Relaxed structures: P42/mnm GeO2(110) on Pa-3 RuSe2(100)

2 cells of GeO2(110) on 1 of RuSe2(100), with [1-10] along [010]; the film is strained by +3.6% and −4.3% in the plane and −0.6% along its normal. The learned potential PET-MAD placed the film on the substrate, for up to three pairs of terminations. DFT then relaxed up to 6 Å on each side of the interface, with the rest of the substrate held and the rest of the film rigid, and the same atoms of each slab alone.

The strained slab of P42/mnm GeO2(110) alone (24 Ge and 48 O atoms), relaxed in r2SCAN+rVV10:
72
Lattice="5.9569 0 0 0 5.9569 0 0 0 32" pbc="T T F"
O 4.465 0.44 7.017
O 4.464 3.418 7.017
Ge 4.465 1.929 8.049
Ge 4.465 4.907 8.049
O 0.37 1.928 8.136
O 2.603 1.928 8.137
O 0.37 4.907 8.136
O 2.602 4.907 8.137
Ge 1.486 0.439 8.425
Ge 1.486 3.417 8.425
O 4.464 0.438 9.46
O 4.465 3.417 9.46
O 1.485 0.439 10.197
O 1.486 3.417 10.196
Ge 4.464 0.438 11.302
Ge 4.465 3.417 11.302
Ge 1.486 1.927 11.433
O 3.292 1.927 11.374
O 5.637 1.927 11.373
Ge 1.486 4.906 11.432
O 3.292 4.906 11.374
O 5.637 4.906 11.374
O 1.486 0.438 12.575
O 1.486 3.417 12.575
O 4.465 0.438 13.244
O 4.465 3.416 13.244
Ge 1.487 0.437 14.456
O 0.327 1.923 14.456
O 2.646 1.932 14.454
Ge 4.465 1.927 14.456
Ge 1.487 3.415 14.456
O 0.327 4.901 14.456
O 2.646 4.911 14.454
Ge 4.465 4.905 14.456
O 4.464 0.438 15.667
O 4.464 3.417 15.667
O 1.487 0.438 16.335
O 1.487 3.416 16.335
Ge 4.465 0.437 17.547
Ge 1.487 1.927 17.547
O 3.305 1.923 17.547
O 5.625 1.932 17.545
Ge 4.465 3.415 17.547
Ge 1.487 4.905 17.547
O 3.305 4.901 17.547
O 5.625 4.911 17.545
O 1.486 0.438 18.758
O 1.486 3.417 18.758
O 4.465 0.438 19.427
O 4.465 3.416 19.427
O 0.315 1.927 20.629
O 2.661 1.927 20.626
Ge 4.466 1.926 20.565
O 0.315 4.905 20.629
O 2.661 4.906 20.626
Ge 4.466 4.905 20.565
Ge 1.489 0.437 20.688
Ge 1.489 3.415 20.688
O 4.467 0.438 21.805
O 4.467 3.417 21.805
O 1.491 0.437 22.536
O 1.491 3.415 22.536
Ge 4.47 0.439 23.576
Ge 4.47 3.417 23.576
Ge 1.491 1.929 23.936
O 3.358 1.929 23.884
O 5.581 1.93 23.88
Ge 1.491 4.907 23.936
O 3.358 4.908 23.884
O 5.581 4.908 23.88
O 1.489 0.44 24.977
O 1.489 3.418 24.977
